Relaxed structures from a DFT study of Mo(NH3)(PF3)2 adsorbed on Mo/N-terminated β-Mo2N(001)

They can include metastable forms and reference structures, such as a clean host or a free molecule. Learned potentials proposed many of the starting structures, and made any amorphous part.

A slab (F6H3Mo109N55P2), relaxed in rev-vdW-DF2 with the first 108 atoms held:
175
Lattice="12.7318 0 0 0 12.7318 0 0 0 27.5" pbc="T T F"
Mo 2.132 0 6
Mo 6.376 0 6
Mo 10.62 0 6
Mo 2.132 4.244 6
Mo 6.376 4.244 6
Mo 10.62 4.244 6
Mo 2.132 8.488 6
Mo 6.376 8.488 6
Mo 10.62 8.488 6
N 0.01 0 6.094
N 4.254 0 6.094
N 8.498 0 6.094
N 0.01 4.244 6.094
N 4.254 4.244 6.094
N 8.498 4.244 6.094
N 0.01 8.488 6.094
N 4.254 8.488 6.094
N 8.498 8.488 6.094
Mo 0.01 2.122 6.189
Mo 4.254 2.122 6.189
Mo 8.498 2.122 6.189
Mo 0.01 6.366 6.189
Mo 4.254 6.366 6.189
Mo 8.498 6.366 6.189
Mo 0.01 10.61 6.189
Mo 4.254 10.61 6.189
Mo 8.498 10.61 6.189
Mo 2.132 2.122 7.997
Mo 6.376 2.122 7.997
Mo 10.62 2.122 7.997
Mo 2.132 6.366 7.997
Mo 6.376 6.366 7.997
Mo 10.62 6.366 7.997
Mo 2.132 10.61 7.997
Mo 6.376 10.61 7.997
Mo 10.62 10.61 7.997
N 2.132 0 8.091
N 6.376 0 8.091
N 10.62 0 8.091
N 2.132 4.244 8.091
N 6.376 4.244 8.091
N 10.62 4.244 8.091
N 2.132 8.488 8.091
N 6.376 8.488 8.091
N 10.62 8.488 8.091
Mo 0.01 0 8.185
Mo 4.254 0 8.185
Mo 8.498 0 8.185
Mo 0.01 4.244 8.185
Mo 4.254 4.244 8.185
Mo 8.498 4.244 8.185
Mo 0.01 8.488 8.185
Mo 4.254 8.488 8.185
Mo 8.498 8.488 8.185
Mo 0.01 2.122 9.993
Mo 4.254 2.122 9.993
Mo 8.498 2.122 9.993
Mo 0.01 6.366 9.993
Mo 4.254 6.366 9.993
Mo 8.498 6.366 9.993
Mo 0.01 10.61 9.993
Mo 4.254 10.61 9.993
Mo 8.498 10.61 9.993
N 2.132 2.122 10.088
N 6.376 2.122 10.088
N 10.62 2.122 10.088
N 2.132 6.366 10.088
N 6.376 6.366 10.088
N 10.62 6.366 10.088
N 2.132 10.61 10.088
N 6.376 10.61 10.088
N 10.62 10.61 10.088
Mo 2.132 0 10.182
Mo 6.376 0 10.182
Mo 10.62 0 10.182
Mo 2.132 4.244 10.182
Mo 6.376 4.244 10.182
Mo 10.62 4.244 10.182
Mo 2.132 8.488 10.182
Mo 6.376 8.488 10.182
Mo 10.62 8.488 10.182
Mo 0.01 0 11.99
Mo 4.254 0 11.99
Mo 8.498 0 11.99
Mo 0.01 4.244 11.99
Mo 4.254 4.244 11.99
Mo 8.498 4.244 11.99
Mo 0.01 8.488 11.99
Mo 4.254 8.488 11.99
Mo 8.498 8.488 11.99
N 0.01 2.122 12.084
N 4.254 2.122 12.084
N 8.498 2.122 12.084
N 0.01 6.366 12.084
N 4.254 6.366 12.084
N 8.498 6.366 12.084
N 0.01 10.61 12.084
N 4.254 10.61 12.084
N 8.498 10.61 12.084
Mo 2.132 2.122 12.178
Mo 6.376 2.122 12.178
Mo 10.62 2.122 12.178
Mo 2.132 6.366 12.178
Mo 6.376 6.366 12.178
Mo 10.62 6.366 12.178
Mo 2.132 10.61 12.178
Mo 6.376 10.61 12.178
Mo 10.62 10.61 12.178
N 0.02 0.003 14.047
Mo 6.38 0.044 13.962
N 4.256 4.242 14.021
N 8.503 4.248 14.046
Mo 6.376 4.327 14.048
N 8.495 0.007 14.095
Mo 10.613 0.015 14.088
N 0.015 4.235 14.067
N 0.01 8.486 14.057
Mo 2.129 8.507 14.15
N 4.253 8.479 14.058
N 8.498 8.476 14.051
Mo 10.618 8.499 14.143
N 4.259 12.727 14.065
Mo 2.145 0.015 14.167
Mo 4.202 2.115 14.242
Mo 8.566 2.094 14.249
Mo 2.146 4.231 14.153
Mo 10.618 4.234 14.162
Mo 6.382 8.455 14.158
Mo 0.029 10.598 14.25
Mo 4.2 10.606 14.245
Mo 8.494 10.601 14.235
Mo 12.711 2.118 14.267
Mo 0.007 6.359 14.265
Mo 4.278 6.353 14.269
Mo 8.473 6.375 14.273
Mo 6.375 10.557 15.913
Mo 2.146 2.119 15.993
Mo 10.62 2.106 15.979
Mo 6.384 2.161 16.045
Mo 8.523 4.213 16.036
Mo 2.117 6.359 15.959
Mo 6.387 6.357 15.986
Mo 10.633 6.38 15.961
Mo 4.24 8.476 16.048
Mo 2.152 10.597 15.972
Mo 10.622 10.617 15.958
N 6.325 12.614 16.02
Mo 0.02 12.677 16.037
Mo 4.164 0.009 16.108
Mo 4.258 4.201 16.057
Mo 12.697 4.264 16.061
Mo 0.024 8.458 16.055
Mo 8.483 8.527 16.073
N 10.653 0.027 16.229
N 6.393 4.277 16.216
N 2.113 4.248 16.282
N 10.605 4.251 16.34
N 6.356 8.439 16.318
N 2.132 8.484 16.323
N 10.622 8.493 16.282
Mo 8.5 12.459 16.277
N 2.076 12.704 16.348
Mo 6.212 0.736 17.91
F 8.61 9.516 18.25
P 8.286 11.21 18.165
F 2.69 2.005 18.287
F 4.329 3.691 18.285
P 4.381 1.977 18.476
F 6.904 10.958 19.038
F 9.148 11.464 19.524
H 7.735 2.061 19.77
N 7.119 1.255 19.92
F 4.178 2.159 20.088
H 7.702 0.496 20.291
H 6.436 1.516 20.639

A slab (F6H3Mo109N55P2), relaxed in rev-vdW-DF2 with the first 108 atoms held:
175
Lattice="12.7318 0 0 0 12.7318 0 0 0 27.5" pbc="T T F"
Mo 2.132 0 6
Mo 6.376 0 6
Mo 10.62 0 6
Mo 2.132 4.244 6
Mo 6.376 4.244 6
Mo 10.62 4.244 6
Mo 2.132 8.488 6
Mo 6.376 8.488 6
Mo 10.62 8.488 6
N 0.01 0 6.094
N 4.254 0 6.094
N 8.498 0 6.094
N 0.01 4.244 6.094
N 4.254 4.244 6.094
N 8.498 4.244 6.094
N 0.01 8.488 6.094
N 4.254 8.488 6.094
N 8.498 8.488 6.094
Mo 0.01 2.122 6.189
Mo 4.254 2.122 6.189
Mo 8.498 2.122 6.189
Mo 0.01 6.366 6.189
Mo 4.254 6.366 6.189
Mo 8.498 6.366 6.189
Mo 0.01 10.61 6.189
Mo 4.254 10.61 6.189
Mo 8.498 10.61 6.189
Mo 2.132 2.122 7.997
Mo 6.376 2.122 7.997
Mo 10.62 2.122 7.997
Mo 2.132 6.366 7.997
Mo 6.376 6.366 7.997
Mo 10.62 6.366 7.997
Mo 2.132 10.61 7.997
Mo 6.376 10.61 7.997
Mo 10.62 10.61 7.997
N 2.132 0 8.091
N 6.376 0 8.091
N 10.62 0 8.091
N 2.132 4.244 8.091
N 6.376 4.244 8.091
N 10.62 4.244 8.091
N 2.132 8.488 8.091
N 6.376 8.488 8.091
N 10.62 8.488 8.091
Mo 0.01 0 8.185
Mo 4.254 0 8.185
Mo 8.498 0 8.185
Mo 0.01 4.244 8.185
Mo 4.254 4.244 8.185
Mo 8.498 4.244 8.185
Mo 0.01 8.488 8.185
Mo 4.254 8.488 8.185
Mo 8.498 8.488 8.185
Mo 0.01 2.122 9.993
Mo 4.254 2.122 9.993
Mo 8.498 2.122 9.993
Mo 0.01 6.366 9.993
Mo 4.254 6.366 9.993
Mo 8.498 6.366 9.993
Mo 0.01 10.61 9.993
Mo 4.254 10.61 9.993
Mo 8.498 10.61 9.993
N 2.132 2.122 10.088
N 6.376 2.122 10.088
N 10.62 2.122 10.088
N 2.132 6.366 10.088
N 6.376 6.366 10.088
N 10.62 6.366 10.088
N 2.132 10.61 10.088
N 6.376 10.61 10.088
N 10.62 10.61 10.088
Mo 2.132 0 10.182
Mo 6.376 0 10.182
Mo 10.62 0 10.182
Mo 2.132 4.244 10.182
Mo 6.376 4.244 10.182
Mo 10.62 4.244 10.182
Mo 2.132 8.488 10.182
Mo 6.376 8.488 10.182
Mo 10.62 8.488 10.182
Mo 0.01 0 11.99
Mo 4.254 0 11.99
Mo 8.498 0 11.99
Mo 0.01 4.244 11.99
Mo 4.254 4.244 11.99
Mo 8.498 4.244 11.99
Mo 0.01 8.488 11.99
Mo 4.254 8.488 11.99
Mo 8.498 8.488 11.99
N 0.01 2.122 12.084
N 4.254 2.122 12.084
N 8.498 2.122 12.084
N 0.01 6.366 12.084
N 4.254 6.366 12.084
N 8.498 6.366 12.084
N 0.01 10.61 12.084
N 4.254 10.61 12.084
N 8.498 10.61 12.084
Mo 2.132 2.122 12.178
Mo 6.376 2.122 12.178
Mo 10.62 2.122 12.178
Mo 2.132 6.366 12.178
Mo 6.376 6.366 12.178
Mo 10.62 6.366 12.178
Mo 2.132 10.61 12.178
Mo 6.376 10.61 12.178
Mo 10.62 10.61 12.178
Mo 10.62 4.271 14.022
N 0.013 8.492 14.028
N 8.495 8.492 14.028
Mo 10.62 8.545 14.03
Mo 2.133 0.006 14.146
Mo 6.375 0.006 14.146
N 4.254 4.241 14.068
N 0.005 4.252 14.062
N 8.503 4.252 14.062
N 4.254 8.471 14.069
N 0.01 12.728 14.056
N 4.254 12.725 14.059
N 8.498 12.728 14.056
Mo 10.62 12.707 14.137
Mo 2.109 4.261 14.173
Mo 6.399 4.261 14.173
Mo 0.079 6.358 14.244
Mo 8.429 6.358 14.244
Mo 2.119 8.461 14.165
Mo 6.389 8.461 14.165
Mo 0.015 2.12 14.257
Mo 4.254 2.111 14.256
Mo 8.492 2.12 14.257
Mo 4.255 6.356 14.273
Mo 4.254 10.601 14.263
Mo 8.518 10.597 14.268
Mo 12.722 10.597 14.269
Mo 10.62 6.413 15.944
Mo 2.115 2.102 15.968
Mo 6.393 2.102 15.968
Mo 10.62 2.091 15.979
Mo 2.114 6.347 16
Mo 6.393 6.348 16
Mo 2.144 10.615 15.962
Mo 6.364 10.615 15.962
Mo 10.62 10.603 15.966
Mo 8.512 12.729 16.048
Mo 12.728 12.729 16.048
N 10.62 4.139 16.08
Mo 0.092 4.207 16.101
Mo 4.254 4.176 16.054
Mo 8.416 4.206 16.1
Mo 0.026 8.449 16.059
Mo 8.482 8.45 16.059
Mo 4.254 8.532 16.061
Mo 4.254 12.698 16.058
N 10.62 8.518 16.16
N 2.187 4.205 16.347
N 6.321 4.206 16.347
N 2.143 8.493 16.308
N 6.365 8.493 16.309
N 2.124 12.726 16.311
N 6.383 12.726 16.311
N 10.62 12.696 16.314
Mo 10.617 4.916 17.978
F 1.464 6.219 18.214
F 7.053 6.216 18.223
F 8.705 7.87 18.282
F 12.535 7.865 18.282
P 8.773 6.164 18.483
P 12.47 6.157 18.475
F 0.049 6.291 20.069
F 8.467 6.31 20.078
N 10.62 4.237 20.174
H 9.835 3.604 20.348
H 11.483 3.732 20.394
H 10.541 5.018 20.831

A slab (F6H3Mo109N55P2), relaxed in rev-vdW-DF2 with the first 108 atoms held:
175
Lattice="12.7318 0 0 0 12.7318 0 0 0 27.5" pbc="T T F"
Mo 2.132 0 6
Mo 6.376 0 6
Mo 10.62 0 6
Mo 2.132 4.244 6
Mo 6.376 4.244 6
Mo 10.62 4.244 6
Mo 2.132 8.488 6
Mo 6.376 8.488 6
Mo 10.62 8.488 6
N 0.01 0 6.094
N 4.254 0 6.094
N 8.498 0 6.094
N 0.01 4.244 6.094
N 4.254 4.244 6.094
N 8.498 4.244 6.094
N 0.01 8.488 6.094
N 4.254 8.488 6.094
N 8.498 8.488 6.094
Mo 0.01 2.122 6.189
Mo 4.254 2.122 6.189
Mo 8.498 2.122 6.189
Mo 0.01 6.366 6.189
Mo 4.254 6.366 6.189
Mo 8.498 6.366 6.189
Mo 0.01 10.61 6.189
Mo 4.254 10.61 6.189
Mo 8.498 10.61 6.189
Mo 2.132 2.122 7.997
Mo 6.376 2.122 7.997
Mo 10.62 2.122 7.997
Mo 2.132 6.366 7.997
Mo 6.376 6.366 7.997
Mo 10.62 6.366 7.997
Mo 2.132 10.61 7.997
Mo 6.376 10.61 7.997
Mo 10.62 10.61 7.997
N 2.132 0 8.091
N 6.376 0 8.091
N 10.62 0 8.091
N 2.132 4.244 8.091
N 6.376 4.244 8.091
N 10.62 4.244 8.091
N 2.132 8.488 8.091
N 6.376 8.488 8.091
N 10.62 8.488 8.091
Mo 0.01 0 8.185
Mo 4.254 0 8.185
Mo 8.498 0 8.185
Mo 0.01 4.244 8.185
Mo 4.254 4.244 8.185
Mo 8.498 4.244 8.185
Mo 0.01 8.488 8.185
Mo 4.254 8.488 8.185
Mo 8.498 8.488 8.185
Mo 0.01 2.122 9.993
Mo 4.254 2.122 9.993
Mo 8.498 2.122 9.993
Mo 0.01 6.366 9.993
Mo 4.254 6.366 9.993
Mo 8.498 6.366 9.993
Mo 0.01 10.61 9.993
Mo 4.254 10.61 9.993
Mo 8.498 10.61 9.993
N 2.132 2.122 10.088
N 6.376 2.122 10.088
N 10.62 2.122 10.088
N 2.132 6.366 10.088
N 6.376 6.366 10.088
N 10.62 6.366 10.088
N 2.132 10.61 10.088
N 6.376 10.61 10.088
N 10.62 10.61 10.088
Mo 2.132 0 10.182
Mo 6.376 0 10.182
Mo 10.62 0 10.182
Mo 2.132 4.244 10.182
Mo 6.376 4.244 10.182
Mo 10.62 4.244 10.182
Mo 2.132 8.488 10.182
Mo 6.376 8.488 10.182
Mo 10.62 8.488 10.182
Mo 0.01 0 11.99
Mo 4.254 0 11.99
Mo 8.498 0 11.99
Mo 0.01 4.244 11.99
Mo 4.254 4.244 11.99
Mo 8.498 4.244 11.99
Mo 0.01 8.488 11.99
Mo 4.254 8.488 11.99
Mo 8.498 8.488 11.99
N 0.01 2.122 12.084
N 4.254 2.122 12.084
N 8.498 2.122 12.084
N 0.01 6.366 12.084
N 4.254 6.366 12.084
N 8.498 6.366 12.084
N 0.01 10.61 12.084
N 4.254 10.61 12.084
N 8.498 10.61 12.084
Mo 2.132 2.122 12.178
Mo 6.376 2.122 12.178
Mo 10.62 2.122 12.178
Mo 2.132 6.366 12.178
Mo 6.376 6.366 12.178
Mo 10.62 6.366 12.178
Mo 2.132 10.61 12.178
Mo 6.376 10.61 12.178
Mo 10.62 10.61 12.178
Mo 10.636 4.219 13.947
N 0.006 0.005 14.039
N 0.019 4.246 14.048
N 8.492 12.728 14.035
N 4.249 0.01 14.065
Mo 6.369 0.019 14.146
N 4.267 4.249 14.067
N 8.523 4.23 14.064
Mo 6.397 8.434 14.138
N 0.012 8.491 14.056
N 4.263 8.475 14.052
N 8.5 8.482 14.08
Mo 10.617 12.668 14.07
Mo 2.131 0.037 14.157
Mo 8.438 2.12 14.233
Mo 2.116 4.237 14.172
Mo 6.406 4.239 14.174
Mo 0.091 6.38 14.231
Mo 8.516 6.373 14.215
Mo 2.145 8.46 14.152
Mo 10.594 8.512 14.152
Mo 0.051 2.136 14.259
Mo 4.256 2.134 14.276
Mo 4.242 6.373 14.265
Mo 4.27 10.61 14.26
Mo 8.527 10.628 14.257
Mo 12.676 10.615 14.262
Mo 2.124 10.625 15.942
Mo 6.357 10.618 15.946
Mo 12.724 -0.001 16.027
Mo 8.503 0.052 16.021
Mo 2.088 2.123 16.004
Mo 6.35 2.095 15.988
N 10.649 4.326 15.985
Mo 2.123 6.389 15.97
Mo 10.577 6.397 16
Mo 0.046 8.512 16.048
Mo 10.62 10.64 15.988
Mo 10.63 2.135 16.119
Mo 0.098 4.278 16.089
Mo 4.249 4.254 16.052
Mo 8.366 4.308 16.095
Mo 4.218 8.569 16.05
Mo 4.261 12.702 16.059
Mo 6.366 6.393 16.172
Mo 8.551 8.471 16.188
N 6.341 8.55 16.232
N 2.122 0.004 16.305
N 10.609 0.006 16.283
N 2.135 8.504 16.343
N 10.701 8.582 16.28
N 6.384 12.724 16.328
N 6.292 4.161 16.357
N 2.184 4.279 16.358
P 8.636 6.264 17.429
Mo 10.769 3.739 17.919
F 5.626 6.462 17.991
F 8.509 9.292 17.967
F 1.275 2.171 18.326
P 0.083 3.222 18.852
F 8.561 6.372 19.07
F 1.131 4.297 19.417
H 8.972 2.801 19.777
N 9.722 3.491 19.895
H 9.271 4.385 20.132
F 12.724 2.416 20.269
H 10.302 3.195 20.685

A slab (F6H3Mo109N55P2), relaxed in rev-vdW-DF2 with the first 108 atoms held:
175
Lattice="12.7318 0 0 0 12.7318 0 0 0 27.5" pbc="T T F"
Mo 2.132 0 6
Mo 6.376 0 6
Mo 10.62 0 6
Mo 2.132 4.244 6
Mo 6.376 4.244 6
Mo 10.62 4.244 6
Mo 2.132 8.488 6
Mo 6.376 8.488 6
Mo 10.62 8.488 6
N 0.01 0 6.094
N 4.254 0 6.094
N 8.498 0 6.094
N 0.01 4.244 6.094
N 4.254 4.244 6.094
N 8.498 4.244 6.094
N 0.01 8.488 6.094
N 4.254 8.488 6.094
N 8.498 8.488 6.094
Mo 0.01 2.122 6.189
Mo 4.254 2.122 6.189
Mo 8.498 2.122 6.189
Mo 0.01 6.366 6.189
Mo 4.254 6.366 6.189
Mo 8.498 6.366 6.189
Mo 0.01 10.61 6.189
Mo 4.254 10.61 6.189
Mo 8.498 10.61 6.189
Mo 2.132 2.122 7.997
Mo 6.376 2.122 7.997
Mo 10.62 2.122 7.997
Mo 2.132 6.366 7.997
Mo 6.376 6.366 7.997
Mo 10.62 6.366 7.997
Mo 2.132 10.61 7.997
Mo 6.376 10.61 7.997
Mo 10.62 10.61 7.997
N 2.132 0 8.091
N 6.376 0 8.091
N 10.62 0 8.091
N 2.132 4.244 8.091
N 6.376 4.244 8.091
N 10.62 4.244 8.091
N 2.132 8.488 8.091
N 6.376 8.488 8.091
N 10.62 8.488 8.091
Mo 0.01 0 8.185
Mo 4.254 0 8.185
Mo 8.498 0 8.185
Mo 0.01 4.244 8.185
Mo 4.254 4.244 8.185
Mo 8.498 4.244 8.185
Mo 0.01 8.488 8.185
Mo 4.254 8.488 8.185
Mo 8.498 8.488 8.185
Mo 0.01 2.122 9.993
Mo 4.254 2.122 9.993
Mo 8.498 2.122 9.993
Mo 0.01 6.366 9.993
Mo 4.254 6.366 9.993
Mo 8.498 6.366 9.993
Mo 0.01 10.61 9.993
Mo 4.254 10.61 9.993
Mo 8.498 10.61 9.993
N 2.132 2.122 10.088
N 6.376 2.122 10.088
N 10.62 2.122 10.088
N 2.132 6.366 10.088
N 6.376 6.366 10.088
N 10.62 6.366 10.088
N 2.132 10.61 10.088
N 6.376 10.61 10.088
N 10.62 10.61 10.088
Mo 2.132 0 10.182
Mo 6.376 0 10.182
Mo 10.62 0 10.182
Mo 2.132 4.244 10.182
Mo 6.376 4.244 10.182
Mo 10.62 4.244 10.182
Mo 2.132 8.488 10.182
Mo 6.376 8.488 10.182
Mo 10.62 8.488 10.182
Mo 0.01 0 11.99
Mo 4.254 0 11.99
Mo 8.498 0 11.99
Mo 0.01 4.244 11.99
Mo 4.254 4.244 11.99
Mo 8.498 4.244 11.99
Mo 0.01 8.488 11.99
Mo 4.254 8.488 11.99
Mo 8.498 8.488 11.99
N 0.01 2.122 12.084
N 4.254 2.122 12.084
N 8.498 2.122 12.084
N 0.01 6.366 12.084
N 4.254 6.366 12.084
N 8.498 6.366 12.084
N 0.01 10.61 12.084
N 4.254 10.61 12.084
N 8.498 10.61 12.084
Mo 2.132 2.122 12.178
Mo 6.376 2.122 12.178
Mo 10.62 2.122 12.178
Mo 2.132 6.366 12.178
Mo 6.376 6.366 12.178
Mo 10.62 6.366 12.178
Mo 2.132 10.61 12.178
Mo 6.376 10.61 12.178
Mo 10.62 10.61 12.178
N 4.253 0.009 14.047
N 8.496 0.004 14.031
N 4.256 4.247 14.032
Mo 6.389 8.496 13.972
Mo 6.376 0.064 14.093
N 0.004 4.247 14.053
Mo 6.365 4.209 14.107
N 8.499 4.246 14.055
Mo 2.143 4.26 14.107
N 0.028 8.474 14.052
N 4.26 8.487 14.059
N 8.496 8.479 14.065
Mo 10.623 8.482 14.112
N 0.008 12.722 14.065
Mo 2.135 12.716 14.149
Mo 10.606 12.723 14.148
Mo 10.618 4.267 14.162
Mo 2.161 8.479 14.177
Mo 4.204 10.596 14.247
Mo 0.02 2.112 14.254
Mo 4.277 2.137 14.272
Mo 8.459 2.11 14.27
Mo 4.231 6.342 14.252
Mo 0.025 6.355 14.276
Mo 8.576 6.386 14.256
Mo 0.024 10.606 14.257
Mo 8.522 10.59 14.255
Mo 2.09 2.113 15.939
Mo 10.62 2.112 15.95
Mo 6.4 2.116 15.97
Mo 12.702 4.149 16.046
Mo 8.526 4.238 16.044
Mo 6.291 6.342 15.982
Mo 10.607 6.363 15.972
N 6.276 8.519 16.007
Mo 12.717 8.517 16.039
Mo 2.12 10.626 15.978
Mo 6.396 10.634 15.95
Mo 10.637 10.609 15.951
Mo 4.237 12.684 16.033
Mo 0.016 0.012 16.061
Mo 4.266 4.178 16.147
Mo 2.079 6.341 16.073
Mo 4.122 8.434 16.113
Mo 8.492 12.669 16.059
N 6.358 0.029 16.24
N 2.109 4.209 16.212
N 6.41 4.209 16.234
Mo 8.597 8.519 16.183
N 2.129 0.005 16.33
N 10.618 4.239 16.347
N 2.025 8.543 16.337
N 10.645 8.483 16.322
N 10.618 12.724 16.293
P 5.151 7.108 17.947
F 4.257 3.835 18.031
F 1.812 6.301 17.985
Mo 6.882 8.836 17.979
F 8.4 12.178 18.279
P 7.335 10.94 18.781
F 6.191 11.989 19.172
F 4.652 6.347 19.282
H 8.031 7.257 19.905
N 7.472 8.105 20.043
F 8.031 10.991 20.258
H 6.664 7.844 20.618
H 8.036 8.772 20.576
